Relaxed crystal structures

Rb2CoO3 (Cmce), relaxed in r2SCAN:
{"group": "Cmce", "cell": {"a": 5.838, "b": 11.829, "c": 13.146}, "sites": [["Rb", "8f", 0, 0.0588, 0.1404], ["Rb", "8f", 0, 0.1368, 0.5751], ["Co", "8f", 0, 0.2426, 0.3292], ["O", "8e", 0.25, 0.2715, 0.25], ["O", "8f", 0, 0.0983, 0.3608], ["O", "8f", 0, 0.1684, 0.935]]}

Rb2CoO3 (Cmce), relaxed in HSE06:
{"group": "Cmce", "cell": {"a": 5.872, "b": 11.926, "c": 13.247}, "sites": [["Rb", "8f", 0, 0.0584, 0.1408], ["Rb", "8f", 0, 0.1378, 0.5754], ["Co", "8f", 0, 0.2418, 0.3285], ["O", "8e", 0.25, 0.2707, 0.25], ["O", "8f", 0, 0.1003, 0.3613], ["O", "8f", 0, 0.1694, 0.9322]]}

K2RhO3 (Immm), relaxed in r2SCAN:
{"group": "Immm", "cell": {"a": 13.295, "b": 3.826, "c": 3.974}, "sites": [["K", "4e", 0.3454, 0, 0], ["Rh", "2a", 0, 0, 0], ["O", "4e", 0.1399, 0, 0], ["O", "2d", 0.5, 0, 0.5]]}

K2CoO3 (P21/m), relaxed in r2SCAN:
{"group": "P2_1/m", "cell": {"a": 6.613, "b": 5.675, "c": 11.011, "beta": 90.28}, "sites": [["K", "2e", 0.1041, 0.25, 0.2785], ["K", "2e", 0.1406, 0.25, 0.9325], ["K", "2e", 0.6265, 0.25, 0.8655], ["K", "2e", 0.6778, 0.25, 0.5111], ["Co", "2e", 0.1997, 0.25, 0.6535], ["Co", "2e", 0.6387, 0.25, 0.1814], ["O", "2e", 0.2432, 0.25, 0.4988], ["O", "2e", 0.4041, 0.25, 0.1089], ["O", "2e", 0.8391, 0.25, 0.0775], ["O", "2e", 0.9481, 0.25, 0.7051], ["O", "4f", 0.3355, 0.0021, 0.7196]]}

K2CoO3 (Cmcm), relaxed in r2SCAN:
{"group": "Cmcm", "cell": {"a": 9.694, "b": 6.966, "c": 5.28}, "sites": [["K", "8g", 0.1608, 0.1547, 0.25], ["Co", "4c", 0, 0.5752, 0.25], ["O", "4c", 0, 0.8305, 0.25], ["O", "8e", 0.3756, 0, 0]]}

K2CoO3 (Cmme), relaxed in r2SCAN:
{"group": "Cmme", "cell": {"a": 5.7, "b": 11.847, "c": 6.44}, "sites": [["K", "8m", 0, 0.1008, 0.279], ["Co", "4g", 0, 0.25, 0.8264], ["O", "4e", 0.25, 0.25, 0], ["O", "8m", 0, 0.1235, 0.6878]]}
